Relaxed structures from a DFT study of the C11b MoSi2(110) / 2.8 Cl atoms per nm² / C11b MoSi2(110) junction

They can include metastable forms and reference structures, such as a clean host or a free molecule. Learned potentials proposed many of the starting structures, and made any amorphous part.

One of the parted halves (20 Mo and 40 Si atoms), relaxed in r2SCAN with the first 24 atoms held:
60
Lattice="9.0347 0 0 4.4961 7.8366 0 0 0 36" pbc="T T F"
Mo -0.001 0 26.906
Mo 4.517 0 26.906
Si 2.268 1.314 26.906
Si 6.785 1.314 26.906
Si 4.496 2.605 26.906
Si 9.013 2.605 26.906
Mo 2.247 3.918 26.906
Mo 6.765 3.918 26.906
Si 4.516 5.232 26.906
Si 9.033 5.232 26.906
Si 6.744 6.523 26.906
Si 11.261 6.523 26.906
Si 1.113 0.645 29.17
Si 5.631 0.645 29.17
Mo 3.382 1.959 29.17
Mo 7.899 1.959 29.17
Si 5.65 3.273 29.17
Si 10.168 3.273 29.17
Si 3.361 4.564 29.17
Si 7.879 4.564 29.17
Mo 5.63 5.877 29.17
Mo 10.147 5.877 29.17
Si 7.898 7.191 29.17
Si 12.416 7.191 29.17
Si 1.099 0.639 20.124
Si 5.616 0.64 20.125
Si 5.661 3.282 20.124
Si 10.179 3.282 20.124
Si 3.346 4.558 20.124
Si 7.864 4.558 20.123
Si 7.909 7.201 20.125
Si 12.427 7.2 20.124
Mo 3.38 1.961 20.212
Mo 7.897 1.961 20.212
Mo 5.628 5.88 20.212
Mo 10.145 5.88 20.212
Mo 4.515 0.002 22.405
Mo 9.032 0.002 22.405
Si 2.269 1.317 22.36
Si 6.787 1.317 22.36
Si 4.491 2.604 22.359
Si 9.009 2.604 22.359
Mo 6.763 3.92 22.404
Mo 11.28 3.92 22.405
Si 4.517 5.235 22.36
Si 9.034 5.236 22.359
Si 6.739 6.522 22.359
Si 11.257 6.523 22.36
Si 1.119 0.65 24.639
Si 5.636 0.65 24.64
Si 5.643 3.27 24.639
Si 10.161 3.27 24.64
Si 3.367 4.568 24.64
Si 7.884 4.568 24.64
Si 7.891 7.188 24.64
Si 12.409 7.188 24.64
Mo 3.381 1.96 24.654
Mo 7.899 1.96 24.654
Mo 5.629 5.878 24.654
Mo 10.147 5.878 24.654

One of the parted halves (2 Cl, 23 Mo and 46 Si atoms), relaxed in r2SCAN with the first 24 atoms held:
71
Lattice="9.0347 0 0 4.4961 7.8366 0 0 0 36" pbc="T T F"
Mo -0.001 0 26.906
Mo 4.517 0 26.906
Si 2.268 1.314 26.906
Si 6.785 1.314 26.906
Si 4.496 2.605 26.906
Si 9.013 2.605 26.906
Mo 2.247 3.918 26.906
Mo 6.765 3.918 26.906
Si 4.516 5.232 26.906
Si 9.033 5.232 26.906
Si 6.744 6.523 26.906
Si 11.261 6.523 26.906
Si 1.113 0.645 29.17
Si 5.631 0.645 29.17
Mo 3.382 1.959 29.17
Mo 7.899 1.959 29.17
Si 5.65 3.273 29.17
Si 10.168 3.273 29.17
Si 3.361 4.564 29.17
Si 7.879 4.564 29.17
Mo 5.63 5.877 29.17
Mo 10.147 5.877 29.17
Si 7.898 7.191 29.17
Si 12.416 7.191 29.17
Cl 3.052 2.268 16.129
Cl 5.754 5.975 16.242
Si 6.929 1.48 17.789
Si 9.058 2.563 17.913
Mo 6.872 4.033 17.863
Si 9.187 5.113 17.889
Si 11.323 6.434 17.903
Mo 4.523 7.824 17.933
Si 2.225 1.322 17.993
Mo 2.278 3.885 17.974
Si 4.524 5.087 18.057
Si 5.589 0.67 20.038
Si 5.636 3.24 19.977
Si 1.112 0.588 20.122
Mo 7.887 1.957 20.139
Si 10.139 3.268 20.111
Si 3.365 4.507 20.146
Si 7.863 4.626 20.056
Mo 10.147 5.901 20.135
Si 12.399 7.206 20.092
Mo 3.349 1.911 20.189
Mo 5.611 5.868 20.187
Si 7.895 7.196 20.16
Si 6.77 1.308 22.349
Mo 9.03 0.002 22.408
Si 2.265 1.309 22.363
Si 4.513 2.605 22.371
Si 9.011 2.604 22.377
Mo 6.765 3.913 22.383
Mo 11.274 3.926 22.391
Si 4.515 5.231 22.36
Si 9.022 5.23 22.368
Si 6.752 6.522 22.394
Si 11.267 6.534 22.378
Mo 9.02 7.828 22.411
Si 1.119 0.648 24.637
Si 5.636 0.649 24.637
Si 5.648 3.272 24.632
Si 10.163 3.27 24.637
Si 3.367 4.566 24.631
Si 7.881 4.563 24.631
Si 7.899 7.19 24.638
Si 12.412 7.189 24.64
Mo 3.382 1.964 24.656
Mo 7.899 1.959 24.654
Mo 5.633 5.877 24.657
Mo 10.15 5.874 24.659

One of the parted halves (1 Cl, 20 Mo and 40 Si atoms), relaxed in r2SCAN with the first 24 atoms held:
61
Lattice="9.0347 0 0 4.4961 7.8366 0 0 0 36" pbc="T T F"
Si 1.114 0.645 6.5
Si 5.632 0.645 6.5
Mo 3.383 1.959 6.5
Mo 7.9 1.959 6.5
Si 5.651 3.273 6.5
Si 10.168 3.273 6.5
Si 3.362 4.564 6.5
Si 7.88 4.564 6.5
Mo 5.631 5.877 6.5
Mo 10.148 5.877 6.5
Si 7.899 7.191 6.5
Si 12.417 7.191 6.5
Mo 0 0 8.764
Mo 4.517 0 8.764
Si 2.268 1.314 8.764
Si 6.786 1.314 8.764
Si 4.497 2.604 8.764
Si 9.014 2.604 8.764
Mo 2.248 3.918 8.764
Mo 6.765 3.918 8.764
Si 4.516 5.232 8.764
Si 9.034 5.232 8.764
Si 6.745 6.523 8.764
Si 11.262 6.523 8.764
Si 5.64 0.65 11.031
Si 1.117 0.65 11.026
Mo 3.383 1.959 11.02
Mo 7.9 1.959 11.019
Si 5.648 3.267 11.027
Si 10.16 3.268 11.032
Si 3.368 4.567 11.024
Si 7.885 4.563 11.027
Mo 5.63 5.877 11.025
Mo 10.148 5.877 11.02
Si 7.893 7.188 11.025
Si 12.41 7.191 11.027
Mo 4.517 0 13.266
Mo 9.024 0.017 13.279
Si 2.271 1.316 13.304
Si 6.791 1.316 13.327
Si 4.493 2.602 13.304
Si 9.009 2.601 13.326
Mo 2.247 3.918 13.265
Mo 6.775 3.9 13.279
Si 4.518 5.233 13.3
Si 9.037 5.234 13.304
Si 6.743 6.521 13.3
Si 11.258 6.521 13.303
Mo 5.63 5.877 15.438
Si 1.128 0.604 15.53
Si 5.595 0.625 15.527
Mo 3.382 1.959 15.455
Si 5.638 3.314 15.531
Si 10.203 3.294 15.527
Si 7.849 4.595 15.531
Mo 10.147 5.877 15.455
Si 12.445 7.159 15.53
Mo 7.901 1.957 15.624
Si 3.345 4.554 15.561
Si 7.915 7.201 15.561
Cl 7.907 1.946 18

One of the parted halves (1 Cl, 23 Mo and 46 Si atoms), relaxed in r2SCAN with the first 24 atoms held:
70
Lattice="9.0347 0 0 4.4961 7.8366 0 0 0 36" pbc="T T F"
Mo -0.001 0 26.906
Mo 4.517 0 26.906
Si 2.268 1.314 26.906
Si 6.785 1.314 26.906
Si 4.496 2.605 26.906
Si 9.013 2.605 26.906
Mo 2.247 3.918 26.906
Mo 6.765 3.918 26.906
Si 4.516 5.232 26.906
Si 9.033 5.232 26.906
Si 6.744 6.523 26.906
Si 11.261 6.523 26.906
Si 1.113 0.645 29.17
Si 5.631 0.645 29.17
Mo 3.382 1.959 29.17
Mo 7.899 1.959 29.17
Si 5.65 3.273 29.17
Si 10.168 3.273 29.17
Si 3.361 4.564 29.17
Si 7.879 4.564 29.17
Mo 5.63 5.877 29.17
Mo 10.147 5.877 29.17
Si 7.898 7.191 29.17
Si 12.416 7.191 29.17
Cl 2.992 2.335 16.074
Si 6.91 1.42 17.807
Si 9.027 2.576 17.929
Mo 2.246 3.915 17.946
Mo 6.849 3.963 17.898
Si 9.112 5.113 17.89
Si 11.364 6.438 17.932
Si 2.226 1.326 17.97
Si 4.568 5.182 17.953
Mo 4.536 7.834 17.968
Si 5.587 0.673 20.035
Si 5.621 3.254 19.991
Si 1.123 0.593 20.129
Mo 7.882 1.948 20.139
Si 10.142 3.278 20.104
Si 3.381 4.53 20.08
Si 7.852 4.617 20.067
Mo 10.141 5.902 20.137
Si 12.407 7.198 20.115
Mo 3.349 1.924 20.181
Mo 5.613 5.875 20.194
Si 7.9 7.2 20.165
Mo 9.027 0.006 22.411
Si 2.265 1.314 22.361
Si 6.767 1.308 22.353
Si 4.509 2.608 22.369
Si 9.012 2.604 22.377
Mo 6.767 3.907 22.389
Mo 11.274 3.926 22.387
Si 4.514 5.227 22.352
Si 9.022 5.229 22.368
Si 6.747 6.519 22.397
Si 11.264 6.53 22.378
Mo 9.016 7.831 22.409
Si 1.119 0.649 24.638
Si 5.636 0.649 24.638
Si 5.647 3.272 24.633
Si 10.164 3.272 24.632
Si 3.367 4.567 24.628
Si 7.881 4.563 24.631
Si 7.898 7.19 24.638
Si 12.411 7.188 24.64
Mo 3.382 1.963 24.657
Mo 7.899 1.959 24.656
Mo 5.631 5.877 24.658
Mo 10.149 5.876 24.66
